Relaxed structures from a DFT study of these cases:
- a single Au adatom on bare cubic TaN(100), distorted
- a 2-atom Au cluster on bare cubic TaN(100), distorted
- a 3-atom Au cluster on bare cubic TaN(100), distorted
- a 4-atom Au cluster on bare cubic TaN(100), distorted
- a 5-atom Au cluster on bare cubic TaN(100), distorted
- a 6-atom Au cluster on bare cubic TaN(100), distorted

They can include metastable forms and reference structures, such as a clean host or a free molecule. Learned potentials proposed many of the starting structures, and made any amorphous part.

A slab (Au6N48Ta48), relaxed in PBEsol with the first 32 atoms held:
102
Lattice="12.4087 0 0 0 12.4087 0 0 0 23.4" pbc="T T F"
N 0 0 2
N 3.102 0 2
N 6.204 0 2
N 9.307 0 2
Ta 1.551 1.551 2
Ta 4.653 1.551 2
Ta 7.755 1.551 2
Ta 10.858 1.551 2
N 0 3.102 2
N 3.102 3.102 2
N 6.204 3.102 2
N 9.307 3.102 2
Ta 1.551 4.653 2
Ta 4.653 4.653 2
Ta 7.755 4.653 2
Ta 10.858 4.653 2
N 0 6.204 2
N 3.102 6.204 2
N 6.204 6.204 2
N 9.307 6.204 2
Ta 1.551 7.755 2
Ta 4.653 7.755 2
Ta 7.755 7.755 2
Ta 10.858 7.755 2
N 0 9.306 2
N 3.102 9.306 2
N 6.204 9.306 2
N 9.307 9.306 2
Ta 1.551 10.858 2
Ta 4.653 10.858 2
Ta 7.755 10.858 2
Ta 10.858 10.858 2
N 4.665 1.386 4.087
N 10.878 1.38 4.116
N 1.54 1.728 4.082
N 7.722 1.716 4.111
Ta 12.269 3.105 4.147
N 1.565 4.494 4.118
N 7.741 4.487 4.12
N 4.631 4.826 4.117
N 10.857 4.822 4.114
N 4.659 7.587 4.087
N 10.869 7.6 4.118
N 1.525 7.933 4.105
N 7.752 7.929 4.106
Ta 3.252 9.294 4.127
Ta 6.03 9.319 4.109
N 1.558 10.694 4.088
N 7.753 10.698 4.104
N 4.638 10.989 4.129
N 10.863 11.047 4.118
Ta 6.33 12.386 4.124
Ta 0.177 0.009 4.187
Ta 2.976 0.003 4.156
Ta 9.173 0.004 4.219
Ta 3.231 3.07 4.217
Ta 6.038 3.102 4.163
Ta 9.422 3.095 4.185
Ta 0.156 6.213 4.156
Ta 2.968 6.243 4.245
Ta 6.331 6.212 4.177
Ta 9.178 6.21 4.198
Ta 9.424 9.329 4.206
Ta 12.265 9.322 4.163
Ta 7.822 1.532 6.203
Ta 10.801 1.558 6.208
Ta 4.647 4.649 6.204
Ta 10.79 4.623 6.205
Ta 1.609 4.711 6.216
Ta 7.806 4.672 6.213
Ta 7.82 7.68 6.2
Ta 10.805 7.771 6.208
N 6.169 9.352 6.23
Ta 10.792 10.833 6.203
Ta 1.574 1.537 6.327
Ta 4.611 1.559 6.276
Ta 1.57 7.687 6.325
Ta 4.616 7.77 6.288
N 3.18 9.401 6.261
Ta 1.574 10.943 6.269
Ta 7.808 10.898 6.299
N 3.227 12.304 6.281
N 6.171 12.357 6.251
N 6.222 3.106 6.431
N 12.393 3.115 6.398
N 12.382 6.186 6.419
N 12.373 9.312 6.383
N 12.343 12.407 6.405
N 3.095 3.146 6.498
N 3.15 6.171 6.549
N 6.226 6.189 6.478
N 9.34 0.01 6.599
N 9.286 3.101 6.605
N 9.331 6.188 6.618
N 9.278 9.282 6.553
Ta 4.692 10.835 6.987
Au 4.561 0.448 8.846
Au 6.648 10.857 8.818
Au 1.831 1.103 8.884
Au 1.819 8.156 8.889
Au 4.547 8.838 8.853
Au 2.468 10.838 8.917

A slab (Au6N48Ta48), relaxed in PBEsol with the first 32 atoms held:
102
Lattice="12.4087 0 0 0 12.4087 0 0 0 23.4" pbc="T T F"
N 0 0 2
N 3.102 0 2
N 6.204 0 2
N 9.307 0 2
Ta 1.551 1.551 2
Ta 4.653 1.551 2
Ta 7.755 1.551 2
Ta 10.858 1.551 2
N 0 3.102 2
N 3.102 3.102 2
N 6.204 3.102 2
N 9.307 3.102 2
Ta 1.551 4.653 2
Ta 4.653 4.653 2
Ta 7.755 4.653 2
Ta 10.858 4.653 2
N 0 6.204 2
N 3.102 6.204 2
N 6.204 6.204 2
N 9.307 6.204 2
Ta 1.551 7.755 2
Ta 4.653 7.755 2
Ta 7.755 7.755 2
Ta 10.858 7.755 2
N 0 9.306 2
N 3.102 9.306 2
N 6.204 9.306 2
N 9.307 9.306 2
Ta 1.551 10.858 2
Ta 4.653 10.858 2
Ta 7.755 10.858 2
Ta 10.858 10.858 2
N 4.494 1.498 4.093
N 11.036 1.501 4.091
N 1.551 1.696 4.125
N 7.743 1.745 4.124
Ta 0.098 3.267 4.138
Ta 3.027 3.276 4.139
N 7.757 4.462 4.119
N 4.653 4.781 4.107
N 10.854 4.765 4.089
Ta 0.176 6.077 4.143
Ta 2.925 6.077 4.143
N 4.636 7.568 4.099
N 10.878 7.559 4.084
N 1.55 7.833 4.094
N 7.762 7.902 4.109
Ta 9.471 9.288 4.141
N 1.556 10.648 4.107
N 7.784 10.81 4.124
N 4.614 11.017 4.102
N 10.869 11.011 4.126
Ta 0.155 0 4.236
Ta 2.917 0.004 4.153
Ta 6.247 0.086 4.186
Ta 9.272 0.11 4.161
Ta 6.062 3.093 4.224
Ta 9.447 3.066 4.194
Ta 6.285 6.187 4.228
Ta 9.202 6.178 4.17
Ta 3.245 9.262 4.15
Ta 6.07 9.3 4.197
Ta 12.279 9.252 4.24
N 1.554 4.617 4.945
Ta 4.753 1.549 6.199
Ta 7.73 1.543 6.213
Ta 10.794 1.548 6.194
Ta 7.717 4.671 6.199
Ta 7.726 7.741 6.201
Ta 1.503 10.906 6.189
Ta 4.738 10.855 6.194
Ta 7.713 10.886 6.196
Ta 10.912 10.89 6.217
Ta 1.512 1.518 6.312
N 3.144 3.053 6.286
N 12.377 3.076 6.303
Ta 4.694 4.601 6.297
Ta 10.832 4.603 6.279
N 3.107 6.24 6.258
N 12.391 6.207 6.281
Ta 1.505 7.765 6.28
Ta 4.748 7.835 6.345
Ta 10.866 7.864 6.335
N 9.287 6.222 6.409
N 3.117 9.376 6.355
N 9.284 9.364 6.41
N 3.126 12.402 6.416
N 9.258 3.089 6.498
N 6.212 6.21 6.513
N 6.277 9.345 6.543
N 0.025 9.381 6.519
N 9.28 12.385 6.506
N 6.225 0 6.61
N 12.371 0.026 6.577
N 6.254 3.089 6.578
Ta 1.538 4.701 6.979
Au 1.57 2.723 8.818
Au 3.558 4.827 8.838
Au 11.909 4.754 8.852
Au 1.493 6.861 8.928
Au 11.206 7.484 8.897
Au 4.172 7.569 8.879

A slab (Au6N48Ta48), relaxed in PBEsol with the first 32 atoms held:
102
Lattice="12.4087 0 0 0 12.4087 0 0 0 23.4" pbc="T T F"
N 0 0 2
N 3.102 0 2
N 6.204 0 2
N 9.307 0 2
Ta 1.551 1.551 2
Ta 4.653 1.551 2
Ta 7.755 1.551 2
Ta 10.858 1.551 2
N 0 3.102 2
N 3.102 3.102 2
N 6.204 3.102 2
N 9.307 3.102 2
Ta 1.551 4.653 2
Ta 4.653 4.653 2
Ta 7.755 4.653 2
Ta 10.858 4.653 2
N 0 6.204 2
N 3.102 6.204 2
N 6.204 6.204 2
N 9.307 6.204 2
Ta 1.551 7.755 2
Ta 4.653 7.755 2
Ta 7.755 7.755 2
Ta 10.858 7.755 2
N 0 9.306 2
N 3.102 9.306 2
N 6.204 9.306 2
N 9.307 9.306 2
Ta 1.551 10.858 2
Ta 4.653 10.858 2
Ta 7.755 10.858 2
Ta 10.858 10.858 2
N 4.479 1.482 4.089
N 11.036 1.511 4.087
N 1.553 1.694 4.109
N 7.743 1.739 4.122
Ta 0.107 3.274 4.144
Ta 3.021 3.28 4.14
N 7.732 4.439 4.108
N 4.66 4.774 4.088
N 10.865 4.757 4.082
Ta 0.175 6.079 4.137
Ta 2.928 6.077 4.147
N 10.858 7.54 4.094
N 4.644 7.566 4.095
N 1.561 7.833 4.086
N 7.762 7.882 4.113
N 1.549 10.64 4.111
N 7.79 10.807 4.131
N 4.615 11.018 4.107
N 10.871 11.008 4.13
Ta 0.156 0.004 4.23
Ta 6.249 0.081 4.184
Ta 9.275 0.1 4.161
Ta 6.047 3.077 4.22
Ta 9.444 3.073 4.2
Ta 9.195 6.139 4.176
Ta 6.293 6.17 4.212
Ta 3.242 9.263 4.152
Ta 6.071 9.295 4.203
Ta 9.458 9.292 4.152
Ta 12.298 9.255 4.223
Ta 2.906 12.406 4.155
N 1.551 4.633 4.973
Ta 10.784 1.547 6.19
Ta 4.755 1.558 6.194
Ta 7.736 1.555 6.208
Ta 7.751 4.682 6.192
Ta 7.731 7.762 6.201
Ta 10.854 7.864 6.192
Ta 4.726 10.839 6.196
Ta 1.493 10.874 6.194
Ta 7.71 10.885 6.204
Ta 10.908 10.877 6.215
Ta 1.512 1.507 6.323
N 3.13 3.059 6.279
N 12.376 3.075 6.297
Ta 4.686 4.599 6.311
Ta 10.831 4.622 6.307
N 3.115 6.238 6.255
N 12.369 6.227 6.281
Ta 1.489 7.756 6.313
Ta 4.742 7.84 6.352
N 3.112 9.357 6.373
N 3.12 12.388 6.399
N 6.266 3.095 6.55
N 9.263 3.085 6.513
N 6.228 6.213 6.479
N 9.305 6.256 6.458
N 6.277 9.346 6.545
N 9.294 9.357 6.462
N 9.281 12.379 6.503
N 6.218 0.003 6.587
N 12.366 0.012 6.561
N 12.396 9.343 6.571
Ta 1.553 4.669 7.018
Au 1.629 2.588 8.822
Au 3.711 4.73 8.835
Au 11.883 4.713 8.821
Au 1.599 6.824 8.848
Au 4.349 7.532 8.908
Au 1.582 4.696 10.612

A slab (Au6N48Ta48, net moment 0.9 μB), relaxed in r2SCAN+rVV10 with the first 32 atoms held:
102
Lattice="12.4087 0 0 0 12.4087 0 0 0 23.4" pbc="T T F"
N 0 0 2
N 3.102 0 2
N 6.204 0 2
N 9.307 0 2
Ta 1.551 1.551 2
Ta 4.653 1.551 2
Ta 7.755 1.551 2
Ta 10.858 1.551 2
N 0 3.102 2
N 3.102 3.102 2
N 6.204 3.102 2
N 9.307 3.102 2
Ta 1.551 4.653 2
Ta 4.653 4.653 2
Ta 7.755 4.653 2
Ta 10.858 4.653 2
N 0 6.204 2
N 3.102 6.204 2
N 6.204 6.204 2
N 9.307 6.204 2
Ta 1.551 7.755 2
Ta 4.653 7.755 2
Ta 7.755 7.755 2
Ta 10.858 7.755 2
N 0 9.306 2
N 3.102 9.306 2
N 6.204 9.306 2
N 9.307 9.306 2
Ta 1.551 10.858 2
Ta 4.653 10.858 2
Ta 7.755 10.858 2
Ta 10.858 10.858 2
N 4.586 1.592 4.097
N 7.632 1.62 4.117
N 11.085 1.59 4.096
Ta 9.341 2.911 4.128
Ta 0.181 3.28 4.131
N 7.937 4.606 4.128
N 10.806 4.644 4.097
Ta 0.176 6.026 4.131
Ta 2.925 6.036 4.148
N 4.622 7.538 4.115
N 11.036 7.581 4.089
N 1.556 7.795 4.134
Ta 9.405 9.149 4.128
Ta 3.3 9.259 4.134
N 1.578 10.652 4.108
N 7.821 10.792 4.126
N 4.558 11.011 4.095
Ta 2.91 0.019 4.158
Ta 9.323 0.131 4.2
N 1.513 1.66 4.2
Ta 6.172 3.249 4.208
Ta 2.956 3.26 4.155
N 4.549 4.695 4.165
Ta 9.321 6.33 4.199
N 7.639 7.805 4.168
Ta 6.033 9.306 4.18
N 10.811 10.894 4.168
Ta 6.212 12.401 4.239
Ta 6.197 6.107 4.321
Ta 12.314 9.252 4.336
Ta 0.11 12.374 4.291
N 1.566 4.633 4.997
Ta 4.778 1.419 6.249
Ta 10.791 1.464 6.204
Ta 7.641 4.691 6.235
Ta 1.462 10.942 6.235
Ta 4.778 10.971 6.248
Ta 7.609 1.395 6.262
N 3.182 3.03 6.263
N 9.289 3.079 6.328
N 12.326 3.076 6.286
Ta 10.911 4.702 6.311
N 12.382 6.225 6.315
N 3.094 6.256 6.275
Ta 1.455 7.749 6.334
Ta 7.703 7.658 6.253
N 3.101 9.343 6.268
N 9.24 9.349 6.34
Ta 10.929 10.887 6.272
Ta 7.608 10.974 6.256
Ta 1.464 1.504 6.374
Ta 4.701 4.681 6.364
N 9.293 6.171 6.442
Ta 4.757 7.751 6.382
Ta 10.858 7.881 6.397
N 6.214 3.072 6.522
N 6.251 9.329 6.489
N 3.099 12.407 6.451
N 9.262 12.355 6.538
N 0.045 9.385 6.635
N 12.35 0.029 6.73
N 6.212 6.194 6.71
Ta 1.528 4.68 7.033
N 6.187 12.394 7.044
Au 1.554 2.685 8.854
Au 11.832 4.761 8.889
Au 3.564 4.877 8.872
Au 4.128 7.706 8.919
Au 1.429 6.862 8.973
Au 11.085 7.562 8.973

A slab (Au6N48Ta48), relaxed in RPBE with the first 32 atoms held:
102
Lattice="12.4087 0 0 0 12.4087 0 0 0 23.4" pbc="T T F"
N 0 0 2
N 3.102 0 2
N 6.204 0 2
N 9.307 0 2
Ta 1.551 1.551 2
Ta 4.653 1.551 2
Ta 7.755 1.551 2
Ta 10.858 1.551 2
N 0 3.102 2
N 3.102 3.102 2
N 6.204 3.102 2
N 9.307 3.102 2
Ta 1.551 4.653 2
Ta 4.653 4.653 2
Ta 7.755 4.653 2
Ta 10.858 4.653 2
N 0 6.204 2
N 3.102 6.204 2
N 6.204 6.204 2
N 9.307 6.204 2
Ta 1.551 7.755 2
Ta 4.653 7.755 2
Ta 7.755 7.755 2
Ta 10.858 7.755 2
N 0 9.306 2
N 3.102 9.306 2
N 6.204 9.306 2
N 9.307 9.306 2
Ta 1.551 10.858 2
Ta 4.653 10.858 2
Ta 7.755 10.858 2
Ta 10.858 10.858 2
N 11.032 1.623 4.145
N 10.806 4.654 4.137
N 11.009 7.608 4.131
N 4.589 10.98 4.149
Ta 2.96 0.004 4.243
Ta 9.325 0.114 4.234
N 1.518 1.63 4.176
N 4.574 1.595 4.152
N 7.658 1.589 4.16
Ta 9.299 2.977 4.182
Ta 2.984 3.248 4.194
Ta 0.164 3.269 4.182
N 7.834 4.638 4.186
N 4.624 4.698 4.169
Ta 0.161 6.052 4.184
Ta 2.95 6.059 4.203
Ta 9.314 6.314 4.25
N 4.6 7.593 4.151
N 1.548 7.801 4.16
N 7.669 7.823 4.174
Ta 9.403 9.183 4.185
Ta 3.231 9.29 4.177
Ta 6.065 9.305 4.222
N 1.534 10.707 4.175
N 7.815 10.809 4.172
N 10.812 10.891 4.203
Ta 6.204 0.003 4.287
Ta 6.174 3.177 4.325
Ta 0.052 12.386 4.344
Ta 6.196 6.192 4.409
Ta 12.312 9.261 4.404
N 1.565 4.641 5.051
Ta 10.831 1.464 6.305
Ta 7.649 4.676 6.344
Ta 7.719 7.678 6.339
Ta 1.476 10.929 6.343
Ta 4.76 10.976 6.345
Ta 7.63 10.969 6.336
Ta 4.765 1.444 6.356
Ta 7.633 1.432 6.362
Ta 1.49 1.508 6.439
N 3.145 3.049 6.362
N 9.286 3.08 6.44
N 12.355 3.086 6.379
Ta 4.681 4.66 6.448
Ta 10.887 4.691 6.401
N 3.091 6.242 6.375
N 12.387 6.208 6.409
Ta 1.457 7.744 6.429
N 3.11 9.343 6.375
N 9.234 9.364 6.441
Ta 10.917 10.893 6.371
N 9.284 6.181 6.543
Ta 4.747 7.762 6.503
Ta 10.845 7.853 6.51
N 6.238 9.341 6.595
N 3.102 12.399 6.601
N 9.274 12.379 6.647
N 6.218 3.073 6.71
N 0.026 9.38 6.735
N 6.218 6.193 6.814
N 12.365 0.015 6.866
Ta 1.527 4.652 7.135
N 6.198 12.402 7.137
Au 1.551 2.6 9.022
Au 11.764 4.722 9.041
Au 3.6 4.826 9.042
Au 1.433 6.89 9.107
Au 4.245 7.75 9.122
Au 10.977 7.64 9.159

A slab (Au6N48Ta48, net moment 0.6 μB), relaxed in r2SCAN+rVV10 with the first 32 atoms held:
102
Lattice="12.4087 0 0 0 12.4087 0 0 0 23.4" pbc="T T F"
N 0 0 2
N 3.102 0 2
N 6.204 0 2
N 9.307 0 2
Ta 1.551 1.551 2
Ta 4.653 1.551 2
Ta 7.755 1.551 2
Ta 10.858 1.551 2
N 0 3.102 2
N 3.102 3.102 2
N 6.204 3.102 2
N 9.307 3.102 2
Ta 1.551 4.653 2
Ta 4.653 4.653 2
Ta 7.755 4.653 2
Ta 10.858 4.653 2
N 0 6.204 2
N 3.102 6.204 2
N 6.204 6.204 2
N 9.307 6.204 2
Ta 1.551 7.755 2
Ta 4.653 7.755 2
Ta 7.755 7.755 2
Ta 10.858 7.755 2
N 0 9.306 2
N 3.102 9.306 2
N 6.204 9.306 2
N 9.307 9.306 2
Ta 1.551 10.858 2
Ta 4.653 10.858 2
Ta 7.755 10.858 2
Ta 10.858 10.858 2
N 4.549 1.54 4.071
N 7.635 1.634 4.141
N 11.111 1.6 4.083
N 1.574 1.704 4.144
Ta 9.354 2.91 4.138
Ta 0.203 3.291 4.126
Ta 3.037 3.296 4.146
N 10.815 4.64 4.091
N 4.672 4.802 4.113
Ta 0.169 6.059 4.131
Ta 9.188 6.176 4.149
N 10.89 7.508 4.087
N 4.628 7.578 4.104
N 1.582 7.821 4.09
N 7.774 7.913 4.147
Ta 3.289 9.294 4.136
Ta 9.49 9.261 4.123
N 1.548 10.645 4.15
N 7.85 10.822 4.129
N 4.568 11.026 4.102
Ta 2.889 0.009 4.16
Ta 6.218 0.004 4.233
Ta 9.339 0.162 4.184
N 7.783 4.482 4.157
Ta 2.93 6.052 4.156
Ta 6.06 9.327 4.176
N 10.872 10.991 4.187
Ta 0.137 0.001 4.306
Ta 6.081 3.153 4.298
Ta 6.28 6.202 4.32
Ta 12.304 9.249 4.285
N 1.57 4.65 5.005
Ta 10.826 1.496 6.2
Ta 7.693 7.671 6.24
Ta 10.892 7.911 6.202
Ta 1.485 10.939 6.247
Ta 4.796 10.989 6.249
Ta 7.629 11.009 6.25
Ta 7.62 1.446 6.272
Ta 4.794 1.485 6.255
N 3.152 3.053 6.276
N 9.298 3.097 6.342
N 12.347 3.099 6.276
Ta 7.651 4.721 6.256
Ta 10.896 4.699 6.344
N 12.357 6.22 6.322
N 3.111 6.27 6.266
N 3.12 9.342 6.277
Ta 10.95 10.898 6.271
N 3.117 0.001 6.43
Ta 1.48 1.509 6.373
Ta 4.675 4.625 6.362
N 9.313 6.22 6.441
Ta 1.44 7.734 6.36
Ta 4.774 7.774 6.386
N 9.3 9.357 6.369
N 6.276 9.356 6.485
N 9.288 12.38 6.514
N 6.266 3.094 6.632
N 0.031 9.369 6.649
N 12.361 0.024 6.726
N 6.183 6.193 6.663
N 6.192 0.009 7.035
Ta 1.535 4.673 7.043
Au 1.579 2.582 8.859
Au 3.671 4.744 8.87
Au 11.817 4.681 8.869
Au 1.543 6.847 8.891
Au 4.316 7.657 8.944
Au 1.525 4.71 10.674

A slab (Au6N48Ta48, net moment 0.2 μB), relaxed in RPBE with the first 32 atoms held:
102
Lattice="12.4087 0 0 0 12.4087 0 0 0 23.4" pbc="T T F"
N 0 0 2
N 3.102 0 2
N 6.204 0 2
N 9.307 0 2
Ta 1.551 1.551 2
Ta 4.653 1.551 2
Ta 7.755 1.551 2
Ta 10.858 1.551 2
N 0 3.102 2
N 3.102 3.102 2
N 6.204 3.102 2
N 9.307 3.102 2
Ta 1.551 4.653 2
Ta 4.653 4.653 2
Ta 7.755 4.653 2
Ta 10.858 4.653 2
N 0 6.204 2
N 3.102 6.204 2
N 6.204 6.204 2
N 9.307 6.204 2
Ta 1.551 7.755 2
Ta 4.653 7.755 2
Ta 7.755 7.755 2
Ta 10.858 7.755 2
N 0 9.306 2
N 3.102 9.306 2
N 6.204 9.306 2
N 9.307 9.306 2
Ta 1.551 10.858 2
Ta 4.653 10.858 2
Ta 7.755 10.858 2
Ta 10.858 10.858 2
N 4.578 1.597 4.15
N 11.035 1.622 4.139
N 4.634 4.703 4.143
N 10.809 4.656 4.128
N 4.604 7.588 4.141
N 11.014 7.6 4.132
N 1.553 7.811 4.13
Ta 9.325 0.122 4.233
N 1.521 1.631 4.167
N 7.655 1.597 4.166
Ta 9.304 2.982 4.185
Ta 2.989 3.245 4.196
Ta 0.164 3.268 4.187
N 7.829 4.635 4.182
Ta 0.166 6.051 4.179
Ta 2.953 6.061 4.205
N 7.674 7.828 4.194
Ta 9.406 9.194 4.195
Ta 3.237 9.29 4.181
Ta 6.064 9.304 4.22
N 1.551 10.716 4.172
N 7.823 10.804 4.183
N 10.807 10.909 4.212
N 4.59 10.987 4.151
Ta 2.955 0.009 4.254
Ta 6.21 0.004 4.283
Ta 6.176 3.183 4.337
Ta 9.298 6.288 4.26
Ta 0.055 12.39 4.348
Ta 6.203 6.195 4.417
Ta 12.335 9.294 4.369
N 1.566 4.643 5.063
Ta 10.835 1.467 6.303
Ta 10.829 7.843 6.315
Ta 4.76 10.979 6.344
Ta 7.633 10.976 6.34
Ta 4.766 1.447 6.353
Ta 7.626 1.438 6.367
N 3.143 3.055 6.358
N 9.288 3.084 6.444
N 12.356 3.094 6.378
Ta 7.669 4.692 6.35
Ta 10.882 4.696 6.442
N 3.093 6.246 6.376
N 12.382 6.219 6.408
Ta 7.729 7.684 6.356
N 3.108 9.342 6.385
Ta 1.465 10.919 6.351
Ta 10.92 10.896 6.373
Ta 1.491 1.515 6.471
Ta 4.67 4.669 6.469
Ta 1.467 7.747 6.457
Ta 4.748 7.768 6.507
N 9.257 9.353 6.51
N 9.305 6.217 6.626
N 6.247 9.344 6.579
N 3.102 12.397 6.595
N 9.277 12.382 6.636
N 6.226 3.081 6.7
N 6.227 6.202 6.807
N 12.383 9.341 6.761
N 12.363 0.008 6.866
Ta 1.527 4.664 7.149
N 6.198 12.404 7.138
Au 1.591 2.547 9.028
Au 3.696 4.743 9.042
Au 11.763 4.684 9.029
Au 1.54 6.882 9.052
Au 4.401 7.78 9.141
Au 1.506 4.708 10.931
